Relaxed crystal structures

CuAlSnF7 (P4/nmm), relaxed in r2SCAN+rVV10:
{"group": "P4/nmm", "origin": 2, "cell": {"a": 5.371, "c": 10.857}, "sites": [["Cu", "2c", 0.25, 0.25, 0.0064], ["Al", "2c", 0.25, 0.25, 0.6307], ["Sn", "2c", 0.25, 0.25, 0.2724], ["F", "2c", 0.25, 0.25, 0.473], ["F", "4d", 0, 0, 0], ["F", "8j", 0.0255, 0.0255, 0.6687]]}

CuAlSnF7 (P1), relaxed in r2SCAN+rVV10:
{"group": "P1", "cell": {"a": 4.86, "b": 5.067, "c": 10.841, "alpha": 89.98, "beta": 85.94, "gamma": 90.75}, "sites": [["Al", "1a", 0, 0, 0], ["Al", "1a", 0.4972, 0.5016, -0.0003], ["F", "1a", 0.2117, 0.2894, 0.9593], ["F", "1a", 0.6989, 0.2095, 0.0269], ["F", "1a", 0.7818, 0.7128, 0.0377], ["F", "1a", 0.2972, 0.7903, 0.9734], ["F", "1a", 0.0711, 0.0369, 0.1575], ["F", "1a", 0.3708, 0.483, 0.1586], ["F", "1a", 0.9331, 0.9648, 0.8422], ["F", "1a", 0.6155, 0.4993, 0.8386], ["Sn", "1a", 0.4294, 0.1258, 0.2707], ["Sn", "1a", 0.9119, 0.5949, 0.4661], ["F", "1a", 0.5804, 0.7737, 0.5307], ["F", "1a", 0.775, 0.4773, 0.3108], ["F", "1a", 0.2567, 0.4031, 0.4138], ["F", "1a", 0.0678, -0.0758, 0.3962], ["F", "1a", 0.7519, 1.2701, 0.5504], ["F", "1a", 1.0693, 0.6699, 0.6286], ["Cu", "1a", 0.8364, 1.1236, 0.6998], ["Cu", "1a", 0.3738, 0.5899, 0.7193]]}

CuAlSnF7 (P212121), relaxed in r2SCAN+rVV10:
{"group": "P2_12_12_1", "cell": {"a": 6.935, "b": 10.671, "c": 7.18}, "sites": [["Al", "4a", -0.0001, 0.5032, 0.7612], ["Cu", "4a", 0.2482, 0.2436, 0.5003], ["Sn", "4a", 0.2369, 0.3069, 1.009], ["F", "4a", 0.024, 0.4526, 1.0038], ["F", "4a", 1.0382, 0.5556, 0.5215], ["F", "4a", 0.1964, 0.3888, 0.7246], ["F", "4a", 0.8302, 0.3884, 0.7069], ["F", "4a", 0.194, 0.6204, 0.8087], ["F", "4a", 0.8275, 0.6214, 0.8058], ["F", "4a", -0.0015, 0.2504, 0.4003]]}

CuAlSnF7 (P1), relaxed in r2SCAN+rVV10:
{"group": "P1", "cell": {"a": 4.827, "b": 8.338, "c": 36.324, "alpha": 83.84, "beta": 86.75, "gamma": 89.85}, "sites": [["Cu", "1a", 0, 0, 0], ["Cu", "1a", 0.0166, 0.4869, 0.97], ["Cu", "1a", 0.0835, 0.56, 0.832], ["Cu", "1a", 0.2387, 0.7452, 0.0073], ["Cu", "1a", 0.2431, 0.2465, 0.0072], ["Cu", "1a", 0.4909, 0.499, 0.9997], ["Cu", "1a", 0.4966, 0.9719, 0.0326], ["Cu", "1a", 0.5073, 0.0426, 0.9696], ["Cu", "1a", 0.581, 0.0714, 0.8328], ["Cu", "1a", 0.744, 0.2469, 0.0055], ["Cu", "1a", 0.7464, 0.7521, 0.9951], ["Cu", "1a", 0.9559, 0.4975, 0.0329], ["Al", "1a", 0.2718, 0.4352, 0.4639], ["Al", "1a", 0.3056, 0.7954, 0.4034], ["Al", "1a", 0.3287, 0.1582, 0.3465], ["Al", "1a", 0.3536, 0.5175, 0.2886], ["Al", "1a", 0.3779, 0.8785, 0.2311], ["Al", "1a", 0.4031, 0.2385, 0.1737], ["Al", "1a", 0.7873, 0.9387, 0.4583], ["Al", "1a", 0.8004, 0.299, 0.4045], ["Al", "1a", 0.8281, 0.6569, 0.3462], ["Al", "1a", 0.8529, 0.0185, 0.2887], ["Al", "1a", 0.8784, 0.3784, 0.231], ["Al", "1a", 0.9028, 0.7391, 0.1737], ["Sn", "1a", 0.0421, 0.2049, 0.8967], ["Sn", "1a", 0.1147, 0.9233, 0.7717], ["Sn", "1a", 0.1651, 0.2696, 0.6849], ["Sn", "1a", 0.195, 0.6762, 0.6184], ["Sn", "1a", 0.2259, 0.0476, 0.5267], ["Sn", "1a", 0.4316, 0.603, 0.107], ["Sn", "1a", 0.5248, 0.7021, 0.9008], ["Sn", "1a", 0.6525, 0.437, 0.7597], ["Sn", "1a", 0.7015, 0.8423, 0.6898], ["Sn", "1a", 0.7069, 0.1902, 0.5981], ["Sn", "1a", 0.763, 0.5958, 0.5318], ["Sn", "1a", 0.9314, 0.1042, 0.1069], ["F", "1a", 0.0174, 0.7767, 0.3742], ["F", "1a", 0.0178, 0.1816, 0.3747], ["F", "1a", 0.0346, 0.9152, 0.1439], ["F", "1a", 0.0491, 0.2133, 0.5625], ["F", "1a", 0.0658, 0.8995, 0.2591], ["F", "1a", 0.0674, 0.4988, 0.259], ["F", "1a", 0.0803, 0.5186, 0.5861], ["F", "1a", 0.088, 0.317, 0.4332], ["F", "1a", 0.1001, 0.6122, 0.144], ["F", "1a", 0.1004, 0.9312, 0.4286], ["F", "1a", 0.1075, 0.8426, 0.5765], ["F", "1a", 0.113, 0.2315, 0.1439], ["F", "1a", 0.1397, 0.0401, 0.3168], ["F", "1a", 0.1398, 0.6368, 0.3168], ["F", "1a", 0.1779, 0.3587, 0.9288], ["F", "1a", 0.1821, 0.0324, 0.9324], ["F", "1a", 0.1842, 0.6804, 0.9341], ["F", "1a", 0.1917, 0.3605, 0.2015], ["F", "1a", 0.1923, 0.6171, 0.4326], ["F", "1a", 0.1924, 0.7581, 0.2016], ["F", "1a", 0.2417, 0.3376, 0.3166], ["F", "1a", 0.2579, 0.4498, 0.0795], ["F", "1a", 0.2667, 0.7442, 0.8044], ["F", "1a", 0.272, 0.0809, 0.8021], ["F", "1a", 0.2836, 0.1093, 0.079], ["F", "1a", 0.288, 0.0587, 0.2016], ["F", "1a", 0.288, 0.7917, 0.0791], ["F", "1a", 0.2957, 0.4333, 0.7876], ["F", "1a", 0.3066, 0.8221, 0.6554], ["F", "1a", 0.3235, 0.4937, 0.6546], ["F", "1a", 0.3392, 0.1615, 0.6225], ["F", "1a", 0.3755, 0.5533, 0.867], ["F", "1a", 0.3759, 0.2516, 0.4937], ["F", "1a", 0.3787, 0.8877, 0.8709], ["F", "1a", 0.384, 0.22, 0.8642], ["F", "1a", 0.4208, 0.975, 0.3731], ["F", "1a", 0.4408, 0.5584, 0.4926], ["F", "1a", 0.4614, 0.9427, 0.7406], ["F", "1a", 0.465, 0.6978, 0.2591], ["F", "1a", 0.4764, 0.9294, 0.4892], ["F", "1a", 0.504, 0.297, 0.7237], ["F", "1a", 0.513, 0.6756, 0.3737], ["F", "1a", 0.5181, 0.2806, 0.3741], ["F", "1a", 0.5339, 0.6243, 0.7245], ["F", "1a", 0.5352, 0.4147, 0.144], ["F", "1a", 0.5654, 0.3991, 0.2589], ["F", "1a", 0.5667, 0.691, 0.595], ["F", "1a", 0.5674, 0.9987, 0.259], ["F", "1a", 0.5719, 0.3679, 0.564], ["F", "1a", 0.5838, 0.4128, 0.4341], ["F", "1a", 0.5875, 0.0534, 0.5572], ["F", "1a", 0.5995, 0.1115, 0.1439], ["F", "1a", 0.6026, 0.8135, 0.4304], ["F", "1a", 0.6127, 0.7311, 0.1439], ["F", "1a", 0.6386, 0.1394, 0.3164], ["F", "1a", 0.6436, 0.538, 0.3164], ["F", "1a", 0.6655, 0.8458, 0.937], ["F", "1a", 0.6742, 0.5216, 0.9342], ["F", "1a", 0.6763, 0.1144, 0.4301], ["F", "1a", 0.688, 0.1904, 0.9268], ["F", "1a", 0.6912, 0.8605, 0.2016], ["F", "1a", 0.6931, 0.2576, 0.2015], ["F", "1a", 0.7429, 0.8372, 0.3165], ["F", "1a", 0.7579, 0.9478, 0.0799], ["F", "1a", 0.7699, 0.9119, 0.8033], ["F", "1a", 0.7737, 0.2545, 0.793], ["F", "1a", 0.78, 0.2908, 0.0793], ["F", "1a", 0.7885, 0.5587, 0.2015], ["F", "1a", 0.789, 0.6071, 0.0801], ["F", "1a", 0.7959, 0.5772, 0.7954], ["F", "1a", 0.8082, 0.3151, 0.638], ["F", "1a", 0.8372, 0.9939, 0.6246], ["F", "1a", 0.8559, 0.6561, 0.6528], ["F", "1a", 0.869, 0.7121, 0.8701], ["F", "1a", 0.8834, 0.0544, 0.8648], ["F", "1a", 0.899, 0.3829, 0.862], ["F", "1a", 0.9126, 0.4783, 0.3752], ["F", "1a", 0.9283, 0.0814, 0.4866], ["F", "1a", 0.934, 0.7803, 0.486], ["F", "1a", 0.9626, 0.4404, 0.4928], ["F", "1a", 0.9642, 0.0953, 0.7377], ["F", "1a", 0.9656, 0.1979, 0.259], ["F", "1a", 0.9882, 0.438, 0.7245], ["F", "1a", 0.9981, 0.7704, 0.7374]]}

CuAlSnF7 (P1), relaxed in r2SCAN+rVV10:
{"group": "P1", "cell": {"a": 4.939, "b": 4.979, "c": 11.438, "alpha": 85.23, "beta": 81.7, "gamma": 60.44}, "sites": [["Cu", "1a", 0, 0, 0], ["Cu", "1a", 0.2641, 0.4638, 1.0015], ["Al", "1a", 0.3682, 0.3992, 0.3579], ["Al", "1a", 0.9794, 0.0608, 0.5365], ["Sn", "1a", 0.5814, 0.7186, 0.7463], ["Sn", "1a", 0.7712, 0.7363, 0.1402], ["F", "1a", 0.0586, 0.4649, 0.2777], ["F", "1a", 0.0906, 0.7288, 0.4518], ["F", "1a", 0.2292, 0.0504, 0.8398], ["F", "1a", 0.268, 0.7933, 0.6349], ["F", "1a", 0.2679, 0.1409, 0.4554], ["F", "1a", 0.3437, 0.0534, 0.0791], ["F", "1a", 0.4629, 0.6626, 0.2661], ["F", "1a", 0.5309, 0.3917, 0.8356], ["F", "1a", 0.6482, 0.0803, 0.2691], ["F", "1a", 0.6745, 0.3193, 0.4504], ["F", "1a", 0.6806, -0.0004, 0.6311], ["F", "1a", 0.6798, 0.4249, 0.056], ["F", "1a", 0.8908, 0.6976, 0.8356], ["F", "1a", 0.8891, 0.379, 0.6331]]}
